Relaxed structures from a DFT study of B on C's site next to interstitial F in SiC (P63mc)

They can include metastable forms and reference structures, such as a clean host or a free molecule. Learned potentials proposed many of the starting structures, and made any amorphous part.

A periodic cell (BC199FSi200, charge +2), relaxed in HSE06:
401
Lattice="15.3642 0 0 -7.6821 13.3058 0 0 0 20.1129" pbc="T T T"
Si 3.068 0 -0.001
Si 1.536 2.663 -0.002
Si 4.604 2.664 0.003
Si 7.683 2.692 0.012
Si 0 5.322 -0.002
Si 3.071 5.321 -0.002
Si 6.143 5.326 -0.001
Si 9.22 5.331 0.001
Si -4.609 7.983 0
Si 7.687 7.981 0
Si -6.141 10.642 0
Si -3.079 10.639 0.001
Si -1.562 13.29 0.012
F 2.224 12.909 1.395
C 0.027 0.007 1.879
C 3.047 0.006 1.884
C 6.05 0.011 1.891
C -1.538 2.661 1.885
C 1.531 2.667 1.884
C 4.593 2.67 1.889
C 7.625 2.738 1.891
C 10.775 2.685 1.881
C -3.066 5.331 1.883
C -0.001 5.323 1.884
C 3.066 5.324 1.884
C 6.127 5.342 1.884
C 9.217 5.327 1.889
C -4.608 7.983 1.886
C -1.541 7.973 1.883
C 1.536 7.985 1.885
C 4.617 7.957 1.879
C 7.685 7.981 1.887
C -6.142 10.644 1.887
C -3.077 10.644 1.889
C -0.011 10.616 1.881
C 3.118 10.573 1.879
C 6.16 10.636 1.887
C 4.694 13.303 1.879
B 8.857 0.209 2.077
Si 0.004 1.78 2.518
Si 3.06 1.779 2.519
Si 6.115 1.792 2.532
Si 12.301 1.784 2.53
Si -1.535 4.44 2.516
Si 1.532 4.438 2.516
Si 4.599 4.444 2.519
Si 7.652 4.49 2.525
Si 10.771 4.465 2.517
Si -3.074 7.097 2.518
Si -0.003 7.093 2.516
Si 3.07 7.09 2.518
Si 6.149 7.095 2.519
Si 9.222 7.101 2.519
Si -1.554 9.729 2.517
Si 1.533 9.745 2.53
Si 4.655 9.692 2.52
Si 7.697 9.749 2.519
Si -4.612 9.753 2.519
Si -6.143 12.417 2.519
Si -3.135 12.418 2.525
Si 6.226 12.412 2.52
Si 9.19 2.012 2.594
Si 3.442 12.206 2.6
Si -0.22 12.325 2.594
C -0.004 1.776 4.408
C 3.067 1.776 4.41
C 6.139 1.778 4.42
C 12.284 1.781 4.414
C -1.539 4.438 4.407
C 1.533 4.438 4.407
C 4.604 4.44 4.41
C 10.754 4.443 4.408
C 7.672 4.451 4.414
C -3.075 7.098 4.408
C -0.003 7.098 4.407
C 3.07 7.099 4.408
C 6.142 7.102 4.409
C 9.217 7.1 4.409
C -4.613 9.757 4.409
C -1.544 9.755 4.408
C 1.527 9.76 4.414
C 4.609 9.757 4.408
C 7.682 9.758 4.408
C -6.152 12.419 4.409
C -3.091 12.42 4.414
C 3.066 12.423 4.375
C 6.147 12.419 4.408
C 9.208 1.819 4.461
C -0.044 12.405 4.461
Si 0.003 0.005 5.038
Si 3.06 0.005 5.039
Si 9.188 0.018 5.018
Si 12.307 0.02 5.042
Si -1.533 2.669 5.035
Si 1.533 2.666 5.033
Si 4.598 2.668 5.038
Si -3.072 5.328 5.035
Si -0.002 5.324 5.032
Si 3.067 5.324 5.033
Si 6.136 5.331 5.039
Si 9.215 5.331 5.036
Si -4.611 7.985 5.034
Si -1.541 7.98 5.035
Si 1.531 7.977 5.035
Si 4.607 7.978 5.038
Si 7.681 7.985 5.034
Si -6.147 10.645 5.034
Si -3.082 10.644 5.036
Si 3.063 10.621 5.042
Si 6.151 10.642 5.037
Si 6.111 0.008 5.06
Si 7.658 2.687 5.06
Si 10.761 2.685 5.059
Si -0.017 10.628 5.059
C 3.067 0.003 6.921
C 6.133 0.005 6.933
C 9.217 0.001 6.9
C 12.285 0 6.913
C 15.36 0.002 6.918
C 1.532 2.664 6.917
C 4.603 2.665 6.921
C 7.672 2.67 6.933
C 10.756 2.668 6.931
C 13.824 2.664 6.917
C -3.075 5.324 6.917
C -0.003 5.324 6.915
C 3.069 5.325 6.917
C 6.14 5.326 6.921
C 9.216 5.325 6.918
C -4.612 7.985 6.916
C -1.539 7.984 6.917
C 1.533 7.985 6.917
C 4.606 7.986 6.918
C 7.68 7.985 6.916
C -3.076 10.646 6.918
C -0.006 10.641 6.931
C 6.144 10.646 6.916
C 9.216 10.646 6.916
C 3.07 10.65 6.913
Si 1.532 0.891 7.549
Si 7.675 0.891 7.548
Si 10.75 0.891 7.547
Si 13.827 0.891 7.548
Si -0.002 3.551 7.547
Si 3.067 3.552 7.549
Si -1.539 6.211 7.547
Si 1.533 6.21 7.547
Si 4.604 6.211 7.549
Si 7.678 6.212 7.548
Si 10.753 6.212 7.548
Si -3.076 8.871 7.548
Si 3.069 8.869 7.548
Si 6.145 8.87 7.547
Si 9.217 8.872 7.547
Si -4.613 11.534 7.548
Si 1.53 11.534 7.547
Si 4.61 11.532 7.547
Si 7.682 11.533 7.547
Si 4.598 0.893 7.557
Si 6.135 3.555 7.557
Si 9.214 3.555 7.554
Si 12.293 3.554 7.554
Si -0.004 8.866 7.554
Si -1.545 11.532 7.554
C 1.534 0.889 9.438
C 4.606 0.89 9.444
C 7.682 0.887 9.438
C 10.752 0.887 9.436
C 13.824 0.888 9.436
C -0.002 3.55 9.436
C 3.07 3.55 9.438
C 6.141 3.55 9.444
C 9.216 3.55 9.441
C 12.29 3.55 9.441
C -1.538 6.21 9.436
C 1.534 6.211 9.436
C 4.606 6.211 9.438
C 7.68 6.211 9.437
C 10.753 6.211 9.437
C -3.075 8.872 9.437
C -0.002 8.871 9.441
C 3.07 8.874 9.436
C 6.144 8.871 9.435
C 9.217 8.872 9.436
C -4.611 11.533 9.437
C -1.539 11.533 9.441
C 1.535 11.535 9.436
C 4.607 11.533 9.434
C 7.681 11.533 9.435
Si -0.001 0.001 10.056
Si 3.069 0.001 10.06
Si 6.143 0.001 10.06
Si 9.217 0.001 10.058
Si 12.289 0 10.057
Si -1.537 2.663 10.058
Si 1.534 2.663 10.058
Si 4.605 2.664 10.062
Si 7.68 2.663 10.06
Si 10.753 2.663 10.059
Si -3.074 5.325 10.058
Si -0.002 5.323 10.057
Si 3.07 5.324 10.058
Si 6.143 5.325 10.06
Si 9.216 5.326 10.058
Si -4.611 7.985 10.057
Si -1.539 7.983 10.058
Si 1.535 7.983 10.058
Si 4.608 7.984 10.056
Si 7.681 7.985 10.057
Si -6.147 10.645 10.057
Si -3.077 10.645 10.058
Si -0.003 10.646 10.059
Si 3.072 10.647 10.057
Si 6.146 10.645 10.054
C 0.001 0.001 11.941
C 3.072 0.001 11.945
C 6.147 0 11.948
C 9.218 0 11.947
C 12.29 -0.001 11.944
C -1.536 2.662 11.942
C 1.536 2.662 11.943
C 4.608 2.662 11.947
C 7.682 2.66 11.948
C 10.753 2.661 11.946
C -3.073 5.324 11.942
C 0 5.323 11.942
C 3.072 5.323 11.943
C 6.145 5.323 11.945
C 9.217 5.324 11.942
C -4.61 7.984 11.943
C -1.537 7.983 11.942
C 1.536 7.983 11.942
C 4.609 7.983 11.941
C 7.682 7.984 11.942
C -6.146 10.645 11.942
C -3.075 10.645 11.942
C -0.001 10.647 11.946
C 3.073 10.646 11.944
C 6.147 10.644 11.938
Si 0.001 1.774 12.568
Si 3.071 1.775 12.571
Si 6.143 1.776 12.57
Si 9.218 1.772 12.572
Si 12.294 1.776 12.565
Si -1.536 4.437 12.568
Si 1.536 4.436 12.57
Si 4.608 4.437 12.571
Si 7.682 4.438 12.568
Si 10.755 4.44 12.565
Si -3.074 7.097 12.569
Si -0.001 7.096 12.568
Si 3.073 7.096 12.568
Si 6.147 7.097 12.569
Si 9.218 7.098 12.569
Si -4.611 9.757 12.569
Si -1.54 9.756 12.565
Si 1.536 9.755 12.565
Si 4.613 9.755 12.563
Si 7.684 9.757 12.567
Si -6.146 12.418 12.569
Si -3.075 12.418 12.568
Si 0.001 12.42 12.572
Si 3.071 12.42 12.57
Si 6.15 12.417 12.563
C 0.002 1.773 14.461
C 3.073 1.774 14.464
C 6.145 1.774 14.465
C 9.22 1.77 14.478
C 12.295 1.775 14.457
C -1.536 4.436 14.461
C 1.537 4.435 14.462
C 4.61 4.435 14.464
C 7.684 4.436 14.462
C 10.755 4.441 14.455
C -3.073 7.097 14.461
C 0 7.096 14.461
C 3.075 7.096 14.461
C 6.149 7.095 14.461
C 9.219 7.097 14.462
C -4.609 9.757 14.462
C -1.541 9.754 14.455
C 1.537 9.755 14.457
C 4.617 9.753 14.453
C 7.686 9.756 14.461
C -6.143 12.417 14.461
C -3.073 12.417 14.462
C 0.004 12.42 14.478
C 3.072 12.419 14.475
C 6.153 12.414 14.453
Si 0.006 -0.001 15.076
Si 3.072 0 15.08
Si 6.139 0.001 15.073
Si 9.221 -0.001 15.086
Si -1.532 2.663 15.077
Si 1.537 2.662 15.08
Si 4.606 2.663 15.081
Si 7.678 2.667 15.073
Si 10.762 2.674 15.062
Si -3.071 5.325 15.078
Si 0.001 5.322 15.08
Si 3.073 5.321 15.08
Si 6.145 5.323 15.08
Si 9.22 5.326 15.079
Si -4.609 7.983 15.081
Si -1.538 7.98 15.078
Si 1.537 7.978 15.077
Si 4.613 7.979 15.076
Si 7.684 7.983 15.08
Si -6.144 10.643 15.08
Si -3.075 10.642 15.079
Si -0.007 10.632 15.062
Si 3.083 10.631 15.06
Si 6.152 10.641 15.074
Si 4.626 13.304 15.06
C 10.763 2.684 16.946
C -0.016 10.626 16.946
C 3.093 10.624 16.944
C 4.638 13.299 16.944
C -1.532 2.663 16.966
C 1.538 2.661 16.968
C 4.609 2.661 16.97
C 7.68 2.673 16.967
C -3.071 5.326 16.967
C 0.001 5.322 16.968
C 3.074 5.321 16.968
C 6.148 5.323 16.968
C 9.22 5.323 16.969
C -4.608 7.983 16.969
C -1.539 7.98 16.967
C 1.537 7.979 16.966
C 4.617 7.977 16.965
C 7.686 7.982 16.969
C -6.143 10.643 16.969
C -3.073 10.643 16.969
C 6.152 10.641 16.965
C -7.673 13.303 16.965
C -4.608 13.304 16.968
C -1.547 13.302 16.967
C 1.544 13.301 17.065
Si 10.841 0.934 17.529
Si 1.539 11.434 17.529
Si 1.541 0.889 17.593
Si 4.596 0.891 17.598
Si 7.623 0.921 17.559
Si 13.851 0.891 17.586
Si 3.071 3.549 17.597
Si 0.004 3.55 17.595
Si 6.135 3.558 17.598
Si 9.222 3.557 17.592
Si 12.305 3.561 17.592
Si -1.534 6.208 17.595
Si 1.537 6.205 17.595
Si 4.61 6.205 17.593
Si 7.683 6.21 17.597
Si 10.757 6.212 17.597
Si 3.081 8.849 17.586
Si -3.074 8.868 17.597
Si -0.004 8.853 17.592
Si 6.151 8.866 17.594
Si 9.221 8.869 17.597
Si -4.609 11.53 17.597
Si -1.542 11.524 17.592
Si 4.623 11.524 17.58
Si 7.689 11.53 17.594
C 10.812 0.911 19.421
C 1.544 11.471 19.422
Si 1.564 13.29 19.388
C 1.542 0.891 19.485
C 4.61 0.889 19.491
C 7.673 0.892 19.512
C 13.843 0.889 19.482
C 0.001 3.549 19.489
C 3.072 3.549 19.49
C 6.145 3.547 19.491
C 9.221 3.548 19.489
C 12.294 3.549 19.487
C -1.535 6.209 19.487
C 1.536 6.209 19.489
C 4.609 6.203 19.485
C 7.683 6.207 19.491
C 10.756 6.209 19.49
C -3.072 8.87 19.49
C 0 8.868 19.487
C 3.079 8.856 19.482
C 6.149 8.866 19.489
C 9.22 8.87 19.491
C -4.607 11.533 19.491
C -1.535 11.53 19.489
C 4.618 11.527 19.48
C 7.687 11.531 19.489
Si 0.016 0 20.105
Si -1.532 2.665 20.11
Si 10.757 2.677 20.104
Si -3.07 5.327 20.11
Si -1.539 7.979 20.11
Si 1.536 7.978 20.11
Si 4.618 7.97 20.105
Si -0.012 10.635 20.104
Si 3.101 10.616 20.085
Si 6.161 10.636 20.108
Si 4.648 13.296 20.085

A periodic cell (BC199FSi200, charge +1, net moment 1 μB), relaxed in HSE06:
401
Lattice="15.3642 0 0 -7.6821 13.3058 0 0 0 20.1129" pbc="T T T"
Si 3.071 0.002 -0.002
Si 6.145 0.008 0.003
Si 9.219 0.002 -0.002
Si 4.597 2.673 -0.002
Si 7.693 2.673 -0.002
Si -3.072 10.648 -0.001
Si -0.001 10.648 -0.001
F 6.145 5.772 0.959
C 6.145 0.008 1.89
C 4.594 2.649 1.891
C 7.696 2.649 1.891
C -1.537 2.66 1.884
C 1.532 2.66 1.885
C 10.758 2.66 1.885
C -3.062 5.324 1.882
C -0.012 5.324 1.882
C 3.041 5.325 1.876
C 9.25 5.325 1.876
C -1.537 7.986 1.884
C 1.537 7.983 1.886
C 4.609 7.975 1.886
C 7.682 7.976 1.886
C 10.753 7.983 1.886
C -6.141 10.644 1.882
C -3.072 10.647 1.885
C -0.002 10.647 1.885
C 3.068 10.644 1.882
C 6.145 10.638 1.884
C -4.613 13.298 1.884
C 1.54 13.298 1.884
C 4.61 13.302 1.884
C 7.681 13.302 1.884
B 6.145 5.248 2.286
Si -0.004 1.771 2.514
Si 3.059 1.758 2.518
Si 6.145 1.781 2.53
Si 9.231 1.758 2.518
Si 12.294 1.771 2.514
Si -1.537 4.434 2.514
Si 1.511 4.437 2.511
Si 10.78 4.437 2.511
Si -3.07 7.097 2.514
Si -0.004 7.097 2.514
Si 3.064 7.091 2.527
Si 9.227 7.091 2.527
Si -4.605 9.757 2.516
Si -1.537 9.759 2.515
Si 1.531 9.757 2.516
Si 4.598 9.77 2.516
Si 7.693 9.771 2.516
Si -6.148 12.417 2.516
Si -3.072 12.419 2.517
Si -0.002 12.419 2.517
Si 3.074 12.417 2.516
Si 6.145 12.418 2.514
Si 4.471 4.383 2.638
Si 7.82 4.384 2.638
Si 6.146 7.292 2.692
C -0.001 1.771 4.406
C 3.069 1.767 4.411
C 6.145 1.78 4.423
C 9.221 1.767 4.411
C 12.292 1.771 4.406
C -1.537 4.434 4.406
C 1.531 4.435 4.407
C 10.76 4.435 4.407
C -3.072 7.095 4.406
C -0.002 7.095 4.406
C 3.072 7.09 4.421
C 9.218 7.09 4.421
C -4.609 9.756 4.407
C -1.537 9.757 4.406
C 1.535 9.756 4.407
C 4.605 9.755 4.41
C 7.685 9.755 4.41
C -6.147 12.416 4.407
C -3.073 12.418 4.408
C -0.001 12.418 4.408
C 3.073 12.416 4.407
C 6.145 12.414 4.405
C 4.57 4.413 4.505
C 7.72 4.413 4.505
C 6.145 7.129 4.517
Si -1.537 2.659 5.028
Si 1.533 2.659 5.031
Si 10.758 2.659 5.031
Si -3.069 5.322 5.031
Si -0.005 5.322 5.031
Si -4.603 7.983 5.034
Si -1.537 7.984 5.029
Si 1.53 7.983 5.034
Si -6.141 10.645 5.032
Si -3.071 10.644 5.03
Si -0.002 10.644 5.03
Si 3.067 10.645 5.032
Si 6.145 10.644 5.033
Si -4.611 13.3 5.033
Si -1.537 13.304 5.034
Si 1.537 13.3 5.033
Si 4.609 13.304 5.029
Si 7.681 13.304 5.029
Si 4.599 2.639 5.07
Si 7.692 2.639 5.07
Si 3.049 5.32 5.073
Si 6.145 5.302 5.073
Si 9.242 5.321 5.073
Si 4.579 7.998 5.076
Si 7.711 7.998 5.076
C 4.607 2.648 6.944
C 7.683 2.648 6.944
C -1.537 2.66 6.913
C 1.535 2.66 6.916
C 10.755 2.66 6.916
C -3.072 5.322 6.916
C -0.002 5.322 6.916
C 3.061 5.325 6.945
C 6.145 5.318 6.945
C 9.23 5.325 6.945
C -4.607 7.984 6.919
C -1.537 7.983 6.914
C 1.533 7.984 6.919
C 4.6 7.986 6.944
C 7.691 7.986 6.944
C -6.145 10.643 6.917
C -3.073 10.644 6.915
C -0.001 10.644 6.915
C 3.071 10.643 6.917
C 6.145 10.642 6.916
C -4.61 13.303 6.917
C -1.537 13.302 6.92
C 1.536 13.303 6.917
C 4.609 13.304 6.913
C 7.681 13.304 6.913
Si 1.535 0.885 7.544
Si 10.755 0.885 7.544
Si 13.827 0.886 7.542
Si -0.002 3.548 7.544
Si 12.292 3.548 7.544
Si -1.537 6.21 7.544
Si -3.07 8.871 7.545
Si -0.003 8.871 7.545
Si -4.608 11.53 7.545
Si -1.537 11.529 7.546
Si 1.535 11.53 7.545
Si 4.608 11.531 7.544
Si 7.683 11.531 7.544
Si 4.608 0.877 7.558
Si 7.682 0.877 7.558
Si 3.068 3.544 7.557
Si 6.145 3.538 7.564
Si 9.222 3.544 7.557
Si 1.527 6.212 7.558
Si 4.603 6.207 7.564
Si 7.687 6.207 7.564
Si 10.764 6.212 7.558
Si 3.062 8.874 7.558
Si 6.145 8.873 7.557
Si 9.228 8.874 7.558
C 1.536 0.885 9.434
C 4.609 0.881 9.445
C 7.681 0.881 9.445
C 10.754 0.885 9.434
C 13.827 0.886 9.433
C -0.001 3.548 9.434
C 3.071 3.546 9.443
C 6.145 3.545 9.449
C 9.22 3.546 9.443
C 12.292 3.548 9.434
C -1.537 6.211 9.434
C 1.532 6.212 9.444
C 4.607 6.209 9.448
C 7.683 6.209 9.448
C 10.759 6.212 9.444
C -3.072 8.872 9.436
C -0.002 8.872 9.436
C 3.068 8.872 9.444
C 6.145 8.871 9.442
C 9.222 8.872 9.444
C -4.609 11.531 9.435
C -1.537 11.53 9.436
C 1.535 11.531 9.435
C 4.608 11.531 9.433
C 7.683 11.531 9.433
Si -0.001 0 10.054
Si 12.291 0 10.054
Si -1.537 2.66 10.054
Si 1.533 2.659 10.055
Si 4.607 2.657 10.061
Si 7.683 2.657 10.061
Si 10.757 2.659 10.055
Si -3.07 5.322 10.056
Si -0.004 5.322 10.056
Si 3.068 5.321 10.06
Si 6.145 5.321 10.062
Si 9.222 5.321 10.06
Si -4.605 7.986 10.06
Si -1.537 7.984 10.056
Si 1.531 7.986 10.06
Si 4.607 7.985 10.06
Si 7.684 7.985 10.06
Si -6.144 10.647 10.057
Si -3.073 10.644 10.057
Si -0.001 10.644 10.057
Si 3.07 10.647 10.057
Si 6.145 10.648 10.054
Si -4.611 13.303 10.058
Si -1.537 13.301 10.062
Si 1.537 13.303 10.058
C -0.001 0 11.94
C 3.072 -0.001 11.942
C 9.219 -0.001 11.942
C 12.291 0 11.94
C -1.537 2.661 11.94
C 1.533 2.659 11.938
C 4.608 2.66 11.945
C 7.683 2.66 11.945
C 10.757 2.659 11.938
C -3.07 5.323 11.939
C -0.004 5.323 11.939
C 3.07 5.322 11.943
C 6.145 5.322 11.944
C 9.221 5.322 11.943
C -4.606 7.986 11.942
C -1.537 7.985 11.942
C 1.533 7.986 11.942
C 4.608 7.986 11.942
C 7.682 7.986 11.942
C -6.144 10.648 11.94
C -3.073 10.646 11.943
C -0.001 10.646 11.943
C 3.07 10.648 11.94
C 6.145 10.649 11.936
C -1.537 13.304 11.945
Si -0.002 1.773 12.567
Si 3.068 1.772 12.565
Si 6.145 1.771 12.567
Si 9.222 1.772 12.565
Si 12.293 1.773 12.567
Si -1.537 4.434 12.568
Si 1.529 4.432 12.56
Si 4.608 4.435 12.565
Si 7.682 4.435 12.565
Si 10.761 4.432 12.56
Si -3.071 7.097 12.569
Si -0.002 7.097 12.569
Si 3.068 7.099 12.562
Si 6.145 7.097 12.563
Si 9.222 7.099 12.562
Si -4.609 9.76 12.569
Si -1.537 9.758 12.57
Si 1.535 9.76 12.569
Si 4.608 9.765 12.56
Si 7.682 9.765 12.56
Si -6.147 12.42 12.569
Si -3.074 12.419 12.571
Si 0 12.419 12.571
Si 3.073 12.42 12.569
Si 6.145 12.421 12.567
C 1.525 4.43 14.446
C 10.765 4.43 14.446
C 4.608 9.771 14.447
C 7.682 9.771 14.447
C -0.003 1.773 14.459
C 3.067 1.773 14.455
C 6.145 1.773 14.457
C 9.224 1.773 14.455
C 12.293 1.773 14.459
C -1.537 4.434 14.459
C 4.608 4.436 14.459
C 7.683 4.436 14.459
C -3.072 7.097 14.461
C -0.002 7.097 14.461
C 3.069 7.099 14.45
C 6.145 7.099 14.457
C 9.222 7.099 14.45
C -4.609 9.761 14.461
C -1.537 9.759 14.462
C 1.535 9.761 14.461
C -6.146 12.422 14.461
C -3.074 12.42 14.463
C 0 12.42 14.463
C 3.073 12.422 14.461
C 6.145 12.423 14.459
Si 3.055 5.319 15.048
Si 9.236 5.319 15.048
Si 4.604 8.001 15.048
Si 7.686 8.001 15.048
Si -0.001 0.002 15.081
Si 3.071 0.001 15.08
Si 6.145 0 15.081
Si 9.219 0.001 15.08
Si 12.292 0.002 15.081
Si -1.537 2.661 15.08
Si 1.531 2.66 15.075
Si 4.602 2.655 15.062
Si 7.688 2.655 15.062
Si 10.759 2.66 15.075
Si -3.07 5.322 15.076
Si -0.004 5.322 15.076
Si 6.145 5.324 15.066
Si -4.607 7.986 15.077
Si -1.537 7.985 15.081
Si 1.533 7.986 15.077
Si -6.145 10.65 15.077
Si -3.073 10.646 15.083
Si -0.001 10.646 15.083
Si 3.071 10.65 15.077
Si 6.145 10.652 15.073
C 4.596 2.652 16.945
C 7.694 2.652 16.945
C 3.042 5.314 16.92
C 9.249 5.314 16.92
C 4.601 8.014 16.922
C 7.689 8.014 16.922
C -0.001 0.001 16.968
C 3.071 0.002 16.968
C 6.145 0.003 16.97
C 9.22 0.002 16.968
C 12.292 0.001 16.968
C -1.537 2.661 16.967
C 1.532 2.661 16.963
C 10.758 2.661 16.963
C -3.068 5.322 16.964
C -0.006 5.322 16.964
C 6.145 5.329 16.991
C -4.608 7.987 16.965
C -1.537 7.986 16.968
C 1.534 7.987 16.965
C -3.073 10.647 16.97
C -0.001 10.647 16.97
C 6.145 10.649 16.962
C -6.144 10.652 16.966
C 3.071 10.652 16.966
Si 6.145 3.49 17.53
Si 4.534 6.251 17.487
Si 7.757 6.251 17.487
Si 1.534 0.887 17.596
Si 4.605 0.882 17.596
Si 7.685 0.882 17.596
Si 10.757 0.887 17.596
Si 13.827 0.888 17.597
Si -0.003 3.549 17.595
Si 3.065 3.548 17.58
Si 9.226 3.548 17.58
Si 12.294 3.549 17.595
Si -1.537 6.211 17.594
Si 1.523 6.212 17.586
Si 10.768 6.212 17.586
Si -3.071 8.874 17.597
Si -0.002 8.874 17.597
Si 3.065 8.882 17.587
Si 6.145 8.876 17.572
Si 9.225 8.882 17.587
Si -4.608 11.535 17.596
Si -1.537 11.534 17.599
Si 1.535 11.535 17.596
Si 4.609 11.535 17.594
Si 7.682 11.535 17.594
C 4.538 6.242 19.339
C 7.752 6.242 19.339
C 6.145 3.53 19.432
Si 6.145 5.353 19.446
C 1.535 0.888 19.489
C 4.609 0.898 19.492
C 7.682 0.898 19.492
C 10.755 0.888 19.489
C 13.827 0.887 19.489
C -0.002 3.549 19.488
C 12.292 3.549 19.488
C 3.069 3.551 19.477
C 9.222 3.551 19.477
C -1.537 6.212 19.486
C 1.531 6.21 19.483
C 10.76 6.21 19.483
C -3.074 8.873 19.49
C 0 8.873 19.49
C 3.073 8.874 19.487
C 6.145 8.866 19.473
C 9.218 8.874 19.486
C -4.608 11.535 19.489
C -1.537 11.539 19.492
C 1.535 11.535 19.489
C 4.609 11.531 19.488
C 7.681 11.531 19.488
Si -0.002 0 20.11
Si 12.292 0 20.11
Si -1.537 2.661 20.11
Si 1.531 2.661 20.109
Si 10.759 2.661 20.109
Si -3.068 5.323 20.108
Si -0.005 5.323 20.108
Si 3.065 5.32 20.088
Si 9.225 5.32 20.088
Si -4.608 7.984 20.109
Si -1.537 7.986 20.11
Si 1.535 7.984 20.109
Si 4.609 7.984 20.083
Si 7.681 7.984 20.083
Si -6.144 10.649 20.108
Si 3.07 10.649 20.108
Si 6.145 10.645 20.106
